Relaxed structures from a DFT study of interstitial Cl at the Lomer edge dislocation in Si (Fd-3m)

They can include metastable forms and reference structures, such as a clean host or a free molecule. Learned potentials proposed many of the starting structures, and made any amorphous part.

The defect in the perfect supercell (ClSi576, charge -1), relaxed in r2SCAN:
577
Lattice="20.0042 -18.8602 0 20.0042 18.8602 0 0 0 15.3993" pbc="T T T"
Si 20.004 -16.502 0
Si 22.226 -15.718 0.001
Si 15.559 -13.359 0
Si 22.225 -13.362 0.003
Si 17.782 -12.575 0.001
Si 24.447 -12.577 0.004
Si 17.781 -10.217 0.002
Si 24.442 -10.221 0.009
Si 13.337 -9.43 0
Si 20.004 -9.434 0.004
Si 26.661 -9.432 0.017
Si 13.336 -7.073 0
Si 19.998 -7.077 0.005
Si 15.558 -6.289 0.002
Si 22.218 -6.288 0.012
Si 8.892 -3.927 -0.001
Si 15.559 -3.932 0.002
Si 22.221 -3.931 0.009
Si 28.856 -3.902 0.043
Si 35.565 -3.916 0.009
Si 11.114 -3.142 0
Si 17.782 -3.149 0.003
Si 24.441 -3.141 0.015
Si 4.447 -0.783 -0.001
Si 11.115 -0.785 0
Si 17.784 -0.793 -0.001
Si 24.446 -0.784 0.007
Si 37.785 -0.782 -0.001
Si 31.095 -0.733 0.031
Si 6.67 0.003 0
Si 13.338 0 -0.001
Si 20.005 -0.004 0.002
Si 26.666 0.006 0.011
Si 33.334 0.004 0.005
Si 6.67 2.361 0.001
Si 26.67 2.363 0.002
Si 33.338 2.361 0.001
Si 8.894 3.148 0.001
Si 22.228 3.142 -0.001
Si 28.892 3.148 0.001
Si 35.562 3.145 -0.001
Si 8.895 5.506 0.003
Si 31.117 6.288 -0.001
Si 11.105 8.655 0.004
Si 15.55 12.592 0
Si 26.546 -7.078 0.076
Si 31.075 -3.08 0.062
Si 28.712 -6.25 0.174
Si 13.335 11.814 0.174
Si 18.892 -15.718 1.925
Si 18.892 -13.361 1.927
Si 25.562 -13.359 1.929
Si 14.448 -12.573 1.925
Si 21.114 -12.577 1.928
Si 14.448 -10.216 1.925
Si 21.111 -10.22 1.932
Si 27.777 -10.215 1.937
Si 10.004 -9.429 1.922
Si 16.67 -9.432 1.927
Si 23.33 -9.432 1.937
Si 29.997 -9.425 1.937
Si 10.005 -7.071 1.922
Si 16.668 -7.075 1.928
Si 12.226 -6.287 1.924
Si 18.89 -6.293 1.931
Si 5.559 -3.927 1.921
Si 12.226 -3.929 1.925
Si 18.892 -3.937 1.927
Si 25.539 -3.922 1.948
Si 7.781 -3.141 1.923
Si 14.448 -3.145 1.926
Si 21.112 -3.146 1.934
Si 34.447 -3.135 1.933
Si 1.112 -0.785 1.923
Si 7.782 -0.784 1.924
Si 14.449 -0.788 1.923
Si 21.115 -0.789 1.927
Si 27.768 -0.765 1.947
Si 34.448 -0.779 1.929
Si 3.336 0.001 1.924
Si 10.004 0.002 1.925
Si 16.672 -0.006 1.921
Si 23.336 0.001 1.932
Si 36.672 0.001 1.924
Si 3.336 2.358 1.925
Si 10.005 2.36 1.925
Si 16.674 2.351 1.912
Si 23.339 2.357 1.924
Si 29.997 2.382 1.936
Si 36.673 2.358 1.924
Si 5.558 3.144 1.926
Si 12.227 3.146 1.92
Si 18.895 3.14 1.919
Si 25.56 3.147 1.927
Si 32.226 3.148 1.927
Si 12.227 5.504 1.917
Si 18.897 5.497 1.912
Si 25.562 5.504 1.921
Si 32.229 5.504 1.924
Si 7.779 6.289 1.929
Si 14.45 6.289 1.901
Si 21.119 6.286 1.916
Si 27.784 6.29 1.922
Si 21.121 8.643 1.911
Si 27.786 8.647 1.919
Si 14.445 8.651 1.875
Si 16.67 9.432 1.903
Si 23.343 9.432 1.917
Si 16.673 11.789 1.911
Si 23.345 11.789 1.916
Si 18.899 12.575 1.914
Si 25.566 12.576 1.92
Si 18.895 14.932 1.92
Si 21.117 15.718 1.921
Si 23.284 -7.075 1.961
Si 29.974 -7.067 1.989
Si 25.482 -6.279 1.992
Si 32.197 -6.265 2.038
Si 32.218 -3.909 1.954
Si 27.757 -3.118 1.965
Si 29.987 0.034 1.952
Si 20.004 -16.503 3.85
Si 11.114 -10.214 3.849
Si 8.895 -6.285 3.847
Si 8.892 -3.927 3.848
Si 35.565 -3.928 3.85
Si 4.447 -3.141 3.846
Si 11.114 -3.143 3.85
Si 4.447 -0.784 3.849
Si 11.115 -0.786 3.849
Si 17.787 -0.801 3.841
Si 37.786 -0.785 3.848
Si 0 0 3.849
Si 6.67 0.002 3.849
Si 13.338 -0.002 3.847
Si 13.34 2.355 3.843
Si 20.009 2.351 3.842
Si 15.565 3.134 3.835
Si 22.23 3.141 3.847
Si 35.561 3.144 3.85
Si 15.567 5.492 3.821
Si 22.233 5.498 3.839
Si 11.117 6.286 3.845
Si 17.787 6.282 3.835
Si 24.453 6.288 3.845
Si 31.117 6.29 3.85
Si 17.788 8.641 3.826
Si 24.457 8.645 3.839
Si 13.339 9.421 3.813
Si 20.01 9.429 3.834
Si 26.677 9.433 3.844
Si 20.016 11.786 3.833
Si 26.679 11.79 3.843
Si 15.564 12.576 3.84
Si 22.235 12.575 3.84
Si 22.231 14.933 3.844
Si 17.782 15.718 3.845
Si 22.227 -15.717 3.851
Si 15.557 -13.359 3.851
Si 22.227 -13.36 3.853
Si 17.78 -12.575 3.852
Si 24.45 -12.574 3.854
Si 17.779 -10.218 3.854
Si 24.445 -10.217 3.86
Si 13.336 -9.43 3.85
Si 20.001 -9.433 3.858
Si 26.667 -9.429 3.865
Si 13.335 -7.073 3.85
Si 19.983 -7.077 3.868
Si 26.65 -7.072 3.882
Si 15.557 -6.289 3.853
Si 22.196 -6.287 3.884
Si 28.87 -6.281 3.907
Si 15.558 -3.932 3.851
Si 22.217 -3.93 3.864
Si 28.886 -3.922 3.874
Si 17.783 -3.155 3.85
Si 24.437 -3.137 3.872
Si 31.104 -3.122 3.873
Si 24.442 -0.781 3.862
Si 31.109 -0.767 3.864
Si 20.006 -0.006 3.85
Si 26.661 0.012 3.87
Si 33.335 0.007 3.854
Si 6.67 2.359 3.851
Si 26.667 2.368 3.858
Si 33.338 2.363 3.851
Si 8.893 3.144 3.851
Si 28.887 3.16 3.86
Si 8.893 5.502 3.852
Si 28.892 5.513 3.852
Si 11.115 8.643 3.85
Si 13.347 11.777 3.879
Si 32.216 -6.278 5.74
Si 16.684 2.326 5.746
Si 14.459 6.265 5.747
Si 14.462 8.622 5.721
Si 16.693 11.784 5.75
Si 18.893 -15.718 5.775
Si 18.893 -13.36 5.776
Si 25.564 -13.359 5.778
Si 14.447 -12.573 5.775
Si 21.116 -12.575 5.778
Si 14.447 -10.216 5.776
Si 21.115 -10.218 5.782
Si 27.785 -10.215 5.784
Si 10.003 -9.428 5.773
Si 16.669 -9.432 5.778
Si 23.337 -9.43 5.786
Si 10.003 -7.072 5.774
Si 16.661 -7.075 5.782
Si 23.331 -7.073 5.795
Si 29.999 -7.074 5.813
Si 12.224 -6.287 5.775
Si 18.88 -6.289 5.79
Si 25.552 -6.284 5.809
Si 5.559 -3.927 5.771
Si 12.225 -3.931 5.775
Si 18.888 -3.933 5.781
Si 25.555 -3.926 5.793
Si 32.227 -3.922 5.781
Si 7.781 -3.142 5.774
Si 14.446 -3.147 5.775
Si 21.109 -3.143 5.787
Si 27.778 -3.138 5.799
Si 34.45 -3.14 5.772
Si 1.114 -0.785 5.772
Si 7.782 -0.785 5.774
Si 14.449 -0.791 5.772
Si 21.112 -0.787 5.78
Si 27.778 -0.78 5.789
Si 34.45 -0.783 5.775
Si 3.336 0.001 5.774
Si 10.004 -0.001 5.774
Si 16.677 -0.023 5.763
Si 23.332 0.004 5.785
Si 29.999 0.012 5.788
Si 36.675 0.001 5.773
Si 3.336 2.358 5.776
Si 10.005 2.357 5.774
Si 23.336 2.36 5.776
Si 30.001 2.367 5.78
Si 36.675 2.358 5.774
Si 5.559 3.144 5.776
Si 12.228 3.138 5.77
Si 18.898 3.134 5.765
Si 32.227 3.147 5.777
Si 25.557 3.151 5.78
Si 12.231 5.495 5.766
Si 18.904 5.492 5.755
Si 25.56 5.507 5.773
Si 32.228 5.504 5.775
Si 7.782 6.287 5.778
Si 21.124 6.283 5.762
Si 27.782 6.295 5.776
Si 21.13 8.64 5.753
Si 27.784 8.651 5.772
Si 10.004 9.43 5.779
Si 16.68 9.424 5.751
Si 23.349 9.431 5.762
Si 23.354 11.788 5.76
Si 18.911 12.573 5.757
Si 25.572 12.576 5.766
Si 18.899 14.93 5.767
Si 21.121 15.718 5.769
Si 15.594 5.427 7.637
Si 13.355 9.404 7.639
Si 13.367 11.767 7.581
Si 20.006 -16.502 7.699
Si 22.229 -15.716 7.701
Si 15.559 -13.359 7.7
Si 22.229 -13.359 7.703
Si 17.782 -12.574 7.701
Si 24.453 -12.572 7.704
Si 11.113 -10.214 7.699
Si 17.781 -10.217 7.703
Si 24.454 -10.215 7.709
Si 13.335 -9.43 7.701
Si 20.004 -9.432 7.707
Si 26.678 -9.429 7.713
Si 13.332 -7.073 7.702
Si 20.001 -7.075 7.71
Si 26.677 -7.071 7.728
Si 8.891 -6.286 7.699
Si 15.553 -6.288 7.705
Si 22.224 -6.288 7.718
Si 8.89 -3.929 7.699
Si 15.556 -3.931 7.702
Si 22.224 -3.931 7.71
Si 28.897 -3.93 7.722
Si 35.572 -3.929 7.688
Si 4.448 -3.141 7.697
Si 11.113 -3.145 7.7
Si 17.779 -3.148 7.705
Si 24.445 -3.142 7.715
Si 31.117 -3.139 7.711
Si 4.448 -0.784 7.698
Si 11.113 -0.789 7.7
Si 17.782 -0.792 7.699
Si 24.447 -0.784 7.708
Si 31.116 -0.779 7.706
Si 37.788 -0.785 7.696
Si 0.002 0.001 7.697
Si 6.67 0.001 7.7
Si 13.337 -0.007 7.698
Si 20.003 -0.003 7.703
Si 26.668 0.005 7.711
Si 33.338 0.003 7.7
Si 13.34 2.348 7.693
Si 6.67 2.359 7.701
Si 20.006 2.354 7.695
Si 26.67 2.362 7.703
Si 33.339 2.36 7.7
Si 8.894 3.143 7.7
Si 15.578 3.089 7.668
Si 22.227 3.144 7.7
Si 35.562 3.144 7.699
Si 28.891 3.151 7.704
Si 8.896 5.501 7.701
Si 22.23 5.501 7.693
Si 28.893 5.507 7.7
Si 11.121 6.279 7.693
Si 17.797 6.269 7.679
Si 24.45 6.29 7.697
Si 31.116 6.289 7.7
Si 11.124 8.637 7.693
Si 17.813 8.628 7.662
Si 24.453 8.647 7.693
Si 20.028 9.424 7.676
Si 26.673 9.434 7.697
Si 20.04 11.782 7.669
Si 26.673 11.791 7.697
Si 15.58 12.572 7.668
Si 22.25 12.575 7.684
Si 22.231 14.932 7.694
Si 17.788 15.718 7.692
Si 28.906 -6.287 7.753
Si 32.261 -6.277 9.446
Si 14.543 8.482 9.454
Si 18.895 -15.716 9.624
Si 18.895 -13.359 9.626
Si 25.567 -13.356 9.628
Si 14.447 -12.574 9.624
Si 21.118 -12.574 9.627
Si 14.447 -10.217 9.625
Si 21.118 -10.217 9.63
Si 27.794 -10.212 9.635
Si 10.002 -9.429 9.623
Si 16.669 -9.432 9.627
Si 23.34 -9.429 9.633
Si 10.001 -7.071 9.624
Si 16.667 -7.074 9.628
Si 23.339 -7.073 9.64
Si 12.223 -6.287 9.626
Si 18.888 -6.29 9.632
Si 25.562 -6.284 9.65
Si 5.557 -3.928 9.623
Si 12.224 -3.93 9.626
Si 18.891 -3.933 9.629
Si 25.558 -3.927 9.638
Si 32.248 -3.93 9.623
Si 7.78 -3.144 9.624
Si 14.446 -3.145 9.627
Si 21.112 -3.144 9.633
Si 27.778 -3.138 9.639
Si 34.462 -3.136 9.612
Si 1.114 -0.785 9.623
Si 7.78 -0.787 9.624
Si 14.448 -0.788 9.625
Si 21.114 -0.787 9.628
Si 27.779 -0.781 9.635
Si 34.455 -0.78 9.623
Si 3.337 0.002 9.623
Si 10.002 -0.003 9.625
Si 16.672 -0.008 9.625
Si 23.335 0.001 9.631
Si 30.002 0.007 9.629
Si 36.678 0.002 9.621
Si 16.675 2.347 9.617
Si 3.338 2.359 9.625
Si 10.003 2.353 9.625
Si 23.337 2.358 9.625
Si 30.004 2.364 9.626
Si 36.676 2.359 9.623
Si 5.56 3.145 9.626
Si 12.225 3.133 9.62
Si 18.895 3.138 9.62
Si 25.558 3.147 9.627
Si 32.227 3.145 9.625
Si 12.23 5.488 9.613
Si 18.899 5.494 9.612
Si 25.56 5.504 9.622
Si 32.228 5.502 9.624
Si 14.487 6.163 9.553
Si 7.786 6.29 9.627
Si 21.119 6.285 9.617
Si 27.782 6.291 9.624
Si 21.123 8.642 9.611
Si 27.784 8.648 9.622
Si 10.018 9.426 9.625
Si 16.707 9.405 9.583
Si 23.343 9.432 9.618
Si 16.737 11.771 9.563
Si 23.341 11.789 9.619
Si 18.946 12.571 9.589
Si 25.563 12.576 9.622
Si 18.896 14.93 9.615
Si 21.118 15.718 9.62
Si 30.042 -7.077 9.67
Si 13.753 11.519 10.882
Si 13.462 9.208 11.346
Si 20.006 -16.501 11.549
Si 22.23 -15.715 11.55
Si 15.558 -13.36 11.549
Si 11.113 -10.215 11.548
Si 13.336 -9.43 11.55
Si 8.891 -6.285 11.549
Si 8.891 -3.928 11.549
Si 35.56 -3.921 11.54
Si 4.445 -3.141 11.547
Si 31.102 -3.145 11.541
Si 4.446 -0.784 11.549
Si 31.116 -0.785 11.55
Si 37.788 -0.783 11.546
Si 0.002 0.002 11.549
Si 6.67 0.002 11.549
Si 13.338 -0.002 11.55
Si 33.339 -0.002 11.549
Si 13.339 2.356 11.548
Si 20.006 2.354 11.547
Si 33.339 2.358 11.549
Si 15.566 3.132 11.546
Si 22.227 3.143 11.549
Si 35.562 3.143 11.548
Si 15.569 5.486 11.534
Si 22.229 5.5 11.544
Si 28.894 5.505 11.548
Si 11.122 6.292 11.544
Si 17.789 6.277 11.538
Si 24.45 6.289 11.546
Si 31.116 6.288 11.549
Si 17.795 8.634 11.529
Si 24.452 8.646 11.544
Si 11.147 8.651 11.537
Si 20.013 9.428 11.537
Si 26.673 9.433 11.546
Si 20.008 11.784 11.541
Si 26.674 11.791 11.547
Si 15.697 12.592 11.511
Si 22.228 12.575 11.545
Si 22.228 14.932 11.546
Si 17.783 15.718 11.544
Si 22.231 -13.358 11.552
Si 17.781 -12.575 11.55
Si 24.454 -12.571 11.553
Si 17.781 -10.218 11.552
Si 24.454 -10.213 11.556
Si 20.004 -9.433 11.554
Si 26.68 -9.426 11.56
Si 13.334 -7.073 11.55
Si 19.999 -7.076 11.555
Si 26.684 -7.069 11.575
Si 15.556 -6.288 11.552
Si 22.22 -6.288 11.56
Si 28.911 -6.273 11.609
Si 15.558 -3.931 11.552
Si 22.224 -3.931 11.557
Si 28.881 -3.921 11.569
Si 11.114 -3.143 11.551
Si 17.781 -3.149 11.553
Si 24.445 -3.143 11.561
Si 11.115 -0.785 11.55
Si 17.783 -0.793 11.55
Si 24.447 -0.785 11.556
Si 20.005 -0.003 11.552
Si 26.668 0.004 11.558
Si 6.672 2.36 11.551
Si 26.67 2.361 11.552
Si 8.894 3.144 11.551
Si 28.892 3.148 11.551
Si 8.896 5.504 11.551
Cl 12.315 11.545 12.497
Si 14.457 8.66 13.419
Si 18.893 -15.717 13.474
Si 18.894 -13.36 13.475
Si 25.564 -13.357 13.477
Si 14.447 -12.575 13.474
Si 21.117 -12.575 13.476
Si 14.448 -10.217 13.474
Si 21.116 -10.218 13.478
Si 27.788 -10.208 13.485
Si 10.003 -9.429 13.473
Si 16.67 -9.432 13.476
Si 23.338 -9.431 13.481
Si 30.004 -9.397 13.491
Si 10.003 -7.072 13.473
Si 16.668 -7.075 13.477
Si 23.328 -7.073 13.483
Si 12.225 -6.287 13.475
Si 18.889 -6.29 13.479
Si 25.546 -6.283 13.494
Si 5.558 -3.927 13.472
Si 12.225 -3.93 13.475
Si 18.892 -3.934 13.478
Si 25.549 -3.927 13.489
Si 32.195 -3.789 13.516
Si 7.78 -3.141 13.474
Si 14.447 -3.145 13.476
Si 21.112 -3.145 13.481
Si 27.769 -3.134 13.495
Si 34.456 -3.142 13.483
Si 1.112 -0.785 13.473
Si 7.782 -0.783 13.475
Si 14.449 -0.788 13.474
Si 21.115 -0.788 13.477
Si 27.776 -0.778 13.485
Si 34.449 -0.783 13.476
Si 3.335 0.001 13.474
Si 10.004 0.003 13.475
Si 16.672 -0.007 13.475
Si 23.336 0.001 13.48
Si 30 0.004 13.478
Si 36.676 0.002 13.473
Si 16.675 2.348 13.469
Si 3.336 2.358 13.475
Si 10.006 2.361 13.475
Si 23.338 2.358 13.474
Si 30.003 2.361 13.474
Si 36.675 2.359 13.473
Si 5.559 3.146 13.475
Si 12.228 3.147 13.473
Si 18.895 3.139 13.471
Si 25.559 3.147 13.476
Si 32.228 3.144 13.473
Si 12.229 5.507 13.469
Si 18.897 5.496 13.465
Si 25.561 5.504 13.471
Si 32.228 5.501 13.473
Si 7.782 6.29 13.479
Si 14.45 6.297 13.454
Si 21.118 6.286 13.468
Si 27.783 6.291 13.472
Si 21.12 8.644 13.464
Si 27.784 8.647 13.471
Si 16.683 9.421 13.455
Si 23.341 9.432 13.467
Si 16.672 11.775 13.481
Si 23.341 11.79 13.469
Si 18.894 12.573 13.47
Si 25.564 12.576 13.471
Si 18.89 14.931 13.47
Si 21.116 15.717 13.471
Si 29.761 -7.029 13.684
Si 31.848 -5.99 14.129
Si 11.114 -10.215 15.397
Si 8.893 -6.284 15.397
Si 4.446 -3.141 15.396
Si 0 0.001 15.398
Si 13.339 2.358 15.396
Si 20.007 2.353 15.396
Si 15.562 3.141 15.389
Si 15.563 5.499 15.378
Si 22.23 5.5 15.392
Si 28.894 5.505 15.396
Si 11.117 6.294 15.395
Si 17.786 6.284 15.388
Si 24.451 6.289 15.395
Si 17.789 8.641 15.385
Si 24.453 8.646 15.392
Si 20.009 9.429 15.387
Si 26.674 9.433 15.395
Si 13.321 9.457 15.356
Si 20.012 11.787 15.391
Si 26.675 11.79 15.395
Si 22.231 12.576 15.394
Si 22.228 14.933 15.395
Si 17.784 15.722 15.397
